Relaxed structures: Fm-3m SrF2(111) on P4/nmm LaOBr(001)

6 cells of SrF2(111) on 5 of LaOBr(001), with [10-1] along [100]; the film is strained by +1.5% and −2.4% in the plane and +0.6% along its normal. The learned potential PET-MAD placed the film on the substrate, for up to three pairs of terminations. DFT then relaxed up to 6 Å on each side of the interface, with the rest of the substrate held and the rest of the film rigid, and the same atoms of each slab alone.

The interface (30 Br, 72 F, 30 La, 30 O and 36 Sr atoms), relaxed in r2SCAN+rVV10:
198
Lattice="4.1433 0 0 0 20.7165 0 0 0 56" pbc="T T F"
Br 2.07 0.003 7.339
Br 2.07 4.146 7.339
Br 2.07 8.29 7.339
Br 2.07 12.433 7.339
Br 2.07 16.576 7.339
La 0.003 2.072 8.927
La 0.003 6.215 8.927
La 0.003 10.358 8.927
La 0.003 14.502 8.927
La 0.003 18.645 8.927
O 0.007 0.002 10.123
O 2.076 2.072 10.121
O 0.007 4.145 10.123
O 2.076 6.216 10.121
O 0.007 8.289 10.123
O 2.076 10.359 10.121
O 0.007 12.432 10.123
O 2.076 14.502 10.121
O 0.007 16.575 10.123
O 2.076 18.645 10.121
La 2.073 0.003 11.324
La 2.073 4.146 11.324
La 2.073 8.289 11.324
La 2.073 12.432 11.324
La 2.073 16.576 11.324
Br 0 2.072 12.816
Br 0 6.215 12.816
Br 0 10.358 12.816
Br 0 14.502 12.816
Br 0 18.645 12.816
Br 2.072 0 14.841
Br 2.072 4.143 14.841
Br 2.072 8.287 14.841
Br 2.072 12.43 14.841
Br 2.072 16.573 14.841
La 0 2.072 16.334
La 0 6.215 16.334
La 0 10.358 16.334
La 0 14.502 16.334
La 0 18.645 16.334
O 0 0 17.529
O 2.072 2.072 17.529
O 0 4.143 17.529
O 2.072 6.215 17.529
O 0 8.287 17.529
O 2.072 10.358 17.529
O 0 12.43 17.529
O 2.072 14.502 17.529
O 0 16.573 17.529
O 2.072 18.645 17.529
La 2.072 0 18.723
La 2.072 4.143 18.723
La 2.072 8.287 18.723
La 2.072 12.43 18.723
La 2.072 16.573 18.723
Br 0 2.072 20.217
Br 0 6.215 20.217
Br 0 10.358 20.217
Br 0 14.502 20.217
Br 0 18.645 20.217
Br 2.072 0 22.242
Br 2.072 4.143 22.242
Br 2.072 8.287 22.242
Br 2.072 12.43 22.242
Br 2.072 16.573 22.242
La 0 2.062 23.738
La 0.006 6.206 23.735
La 4.136 10.361 23.733
La 0.005 14.514 23.731
La 4.142 18.65 23.736
O 4.141 -0.002 24.927
O 2.071 2.067 24.931
O 0.007 4.135 24.93
O 2.087 6.21 24.925
O 4.143 8.283 24.93
O 2.055 10.359 24.919
O 4.142 12.439 24.924
O 2.086 14.509 24.923
O 0.005 16.581 24.924
O 2.067 18.648 24.93
La 2.075 4.132 26.121
La 2.072 8.283 26.109
La 2.069 12.442 26.108
La 2.075 16.584 26.123
La 2.073 20.713 26.134
Br 4.114 2.03 27.685
Br 0.109 6.177 27.683
Br 4.018 10.379 27.66
Br 0.103 14.546 27.672
Br 4.101 18.658 27.681
F 2.977 20.627 30.199
F 1.023 3.419 30.298
F 2.977 13.631 30.334
F 1.03 17.106 30.252
F 2.979 6.841 30.392
F 1.029 10.226 30.436
Sr 0.943 1.059 31.059
Sr 3.061 4.514 31.14
Sr 0.945 14.815 31.105
Sr 3.061 18.296 31.056
Sr 0.942 7.934 31.196
Sr 3.065 11.363 31.179
F 3.036 2.168 31.933
F 3.042 15.979 31.938
F 0.967 19.442 31.907
F 0.967 5.615 32.004
F 3.039 9.059 32.031
F 0.967 12.523 32
F 0.965 1.06 33.559
F 3.041 4.505 33.605
F 0.965 7.959 33.644
F 3.041 11.421 33.632
F 0.967 14.881 33.59
F 3.04 18.332 33.555
Sr 3.037 2.188 34.436
Sr 3.038 16.007 34.433
Sr 0.968 19.457 34.423
Sr 0.969 5.643 34.466
Sr 3.037 9.101 34.476
Sr 0.969 12.558 34.459
F 0.967 3.327 35.288
F 3.039 6.78 35.288
F 0.967 10.233 35.288
F 3.039 13.686 35.288
F 0.967 17.138 35.288
F 3.039 20.591 35.288
F 3.039 2.215 36.95
F 0.968 5.667 36.95
F 3.039 9.12 36.95
F 0.968 12.573 36.95
F 3.039 16.026 36.95
F 0.968 19.478 36.95
Sr 0.967 3.347 37.795
Sr 3.039 6.8 37.795
Sr 0.967 10.252 37.795
Sr 3.039 13.705 37.795
Sr 0.967 17.158 37.795
Sr 3.039 20.611 37.795
F 0.967 1.026 38.64
F 3.039 4.478 38.64
F 0.967 7.931 38.64
F 3.039 11.384 38.64
F 0.967 14.836 38.64
F 3.039 18.289 38.64
F 0.968 3.365 40.302
F 3.039 6.818 40.302
F 0.968 10.271 40.302
F 3.039 13.724 40.302
F 0.968 17.176 40.302
F 3.039 20.629 40.302
Sr 0.967 1.045 41.148
Sr 3.039 4.498 41.148
Sr 0.967 7.951 41.148
Sr 3.039 11.403 41.148
Sr 0.967 14.856 41.148
Sr 3.039 18.309 41.148
F 3.039 2.176 41.992
F 0.967 5.629 41.992
F 3.039 9.082 41.992
F 0.967 12.535 41.992
F 3.039 15.987 41.992
F 0.967 19.44 41.992
F 0.968 1.064 43.655
F 3.039 4.516 43.655
F 0.968 7.969 43.655
F 3.039 11.422 43.655
F 0.968 14.875 43.655
F 3.039 18.327 43.655
Sr 3.037 2.195 44.502
Sr 0.965 5.648 44.502
Sr 3.037 9.101 44.502
Sr 0.965 12.553 44.502
Sr 3.037 16.006 44.502
Sr 0.965 19.459 44.502
F 0.968 3.327 45.352
F 3.04 6.78 45.352
F 0.968 10.232 45.352
F 3.04 13.685 45.352
F 0.968 17.138 45.352
F 3.04 20.591 45.352
F 3.042 2.222 46.984
F 0.971 5.675 46.984
F 3.042 9.127 46.984
F 0.971 12.58 46.984
F 3.042 16.033 46.984
F 0.971 19.485 46.984
Sr 0.969 3.354 47.835
Sr 3.041 6.807 47.835
Sr 0.969 10.26 47.835
Sr 3.041 13.713 47.835
Sr 0.969 17.165 47.835
Sr 3.041 20.618 47.835
F 0.971 1.044 48.663
F 3.043 4.496 48.663
F 0.971 7.949 48.663
F 3.043 11.402 48.663
F 0.971 14.855 48.663
F 3.043 18.307 48.663

The strained slab of Fm-3m SrF2(111) alone (72 F and 36 Sr atoms), relaxed in r2SCAN+rVV10:
108
Lattice="4.1433 0 0 0 20.7165 0 0 0 32" pbc="T T F"
F 0.97 3.345 6.806
F 3.042 6.798 6.806
F 0.97 10.251 6.806
F 3.042 13.703 6.806
F 0.97 17.156 6.806
F 3.042 20.609 6.806
Sr 0.968 1.034 7.636
Sr 3.04 4.487 7.636
Sr 0.968 7.94 7.636
Sr 3.04 11.392 7.636
Sr 0.968 14.845 7.636
Sr 3.04 18.298 7.636
F 3.041 2.168 8.489
F 0.969 5.621 8.489
F 3.041 9.074 8.489
F 0.969 12.526 8.489
F 3.041 15.979 8.489
F 0.969 19.432 8.489
F 0.969 1.066 10.118
F 3.04 4.519 10.118
F 0.969 7.972 10.118
F 3.04 11.424 10.118
F 0.969 14.877 10.118
F 3.04 18.33 10.118
Sr 3.039 2.197 10.971
Sr 0.967 5.65 10.971
Sr 3.039 9.102 10.971
Sr 0.967 12.555 10.971
Sr 3.039 16.008 10.971
Sr 0.967 19.461 10.971
F 0.967 3.329 11.818
F 3.039 6.782 11.818
F 0.967 10.234 11.818
F 3.039 13.687 11.818
F 0.967 17.14 11.818
F 3.039 20.593 11.818
F 3.039 2.216 13.48
F 0.968 5.669 13.48
F 3.039 9.121 13.48
F 0.968 12.574 13.48
F 3.039 16.027 13.48
F 0.968 19.48 13.48
Sr 0.968 3.348 14.326
Sr 3.039 6.801 14.326
Sr 0.968 10.254 14.326
Sr 3.039 13.707 14.326
Sr 0.968 17.159 14.326
Sr 3.039 20.612 14.326
F 0.967 1.027 15.171
F 3.039 4.48 15.171
F 0.967 7.932 15.171
F 3.039 11.385 15.171
F 0.967 14.838 15.171
F 3.039 18.291 15.171
F 0.968 3.367 16.833
F 3.039 6.82 16.833
F 0.968 10.272 16.833
F 3.039 13.725 16.833
F 0.968 17.178 16.833
F 3.039 20.631 16.833
Sr 0.968 1.046 17.679
Sr 3.039 4.499 17.679
Sr 0.968 7.952 17.679
Sr 3.039 11.405 17.679
Sr 0.968 14.857 17.679
Sr 3.039 18.31 17.679
F 3.039 2.178 18.523
F 0.967 5.631 18.523
F 3.039 9.083 18.523
F 0.967 12.536 18.523
F 3.039 15.989 18.523
F 0.967 19.442 18.523
F 0.968 1.065 20.186
F 3.039 4.518 20.186
F 0.968 7.971 20.186
F 3.039 11.423 20.186
F 0.968 14.876 20.186
F 3.039 18.329 20.186
Sr 3.037 2.196 21.033
Sr 0.965 5.649 21.033
Sr 3.037 9.102 21.033
Sr 0.965 12.555 21.033
Sr 3.037 16.007 21.033
Sr 0.965 19.46 21.033
F 0.968 3.328 21.883
F 3.04 6.781 21.883
F 0.968 10.234 21.883
F 3.04 13.687 21.883
F 0.968 17.139 21.883
F 3.04 20.592 21.883
F 3.042 2.223 23.515
F 0.971 5.676 23.515
F 3.042 9.129 23.515
F 0.971 12.581 23.515
F 3.042 16.034 23.515
F 0.971 19.487 23.515
Sr 0.97 3.356 24.366
Sr 3.041 6.809 24.366
Sr 0.97 10.261 24.366
Sr 3.041 13.714 24.366
Sr 0.97 17.167 24.366
Sr 3.041 20.62 24.366
F 0.972 1.045 25.194
F 3.043 4.498 25.194
F 0.972 7.95 25.194
F 3.043 11.403 25.194
F 0.972 14.856 25.194
F 3.043 18.309 25.194
